Relaxed crystal structures

Zr6GaC4 (Cmcm), relaxed in r2SCAN:
{"group": "Cmcm", "cell": {"a": 3.387, "b": 11.233, "c": 17.623}, "sites": [["Zr", "4a", 0, 0, 0], ["Zr", "4c", 0, 0.149, 0.25], ["Zr", "8f", 0, 0.2747, 0.578], ["Zr", "8f", 0, 0.4622, 0.1499], ["Ga", "4c", 0, 0.8391, 0.25], ["C", "8f", 0, 0.0892, 0.1226], ["C", "8f", 0, 0.3613, 0.0401]]}

Zr6FeGa2 (P-62m), relaxed in r2SCAN:
{"group": "P-62m", "cell": {"a": 7.844, "c": 3.363}, "sites": [["Zr", "3f", 0.4021, 0, 0], ["Zr", "3g", 0.7501, 0, 0.5], ["Fe", "1a", 0, 0, 0], ["Ga", "2d", "1/3", "2/3", 0.5]]}

Zr6FeGa2 (P-62m), relaxed in PBEsol:
{"group": "P-62m", "cell": {"a": 7.755, "c": 3.302}, "sites": [["Zr", "3f", 0.4027, 0, 0], ["Zr", "3g", 0.7511, 0, 0.5], ["Fe", "1a", 0, 0, 0], ["Ga", "2d", "1/3", "2/3", 0.5]]}

Zr2Co2Ga (Immm), relaxed in r2SCAN:
{"group": "Immm", "cell": {"a": 4.052, "b": 5.136, "c": 7.68}, "sites": [["Zr", "4i", 0, 0, 0.2919], ["Co", "4g", 0, 0.2823, 0], ["Ga", "2b", 0, 0.5, 0.5]]}

Mn6Ga2C (P4/mmm), relaxed in r2SCAN:
{"group": "P4/mmm", "cell": {"a": 3.966, "c": 7.592}, "sites": [["Mn", "2e", 0, 0.5, 0.5], ["Mn", "2f", 0, 0.5, 0], ["Mn", "2g", 0, 0, 0.2581], ["Ga", "2h", 0.5, 0.5, 0.248], ["C", "1a", 0, 0, 0]]}

Mn6Ga2C (Fm-3m), relaxed in r2SCAN:
{"group": "Fm-3m", "cell": {"a": 7.774}, "sites": [["Mn", "24e", 0.2543, 0, 0], ["Ga", "8c", 0.25, 0.25, 0.25], ["C", "4a", 0, 0, 0]]}
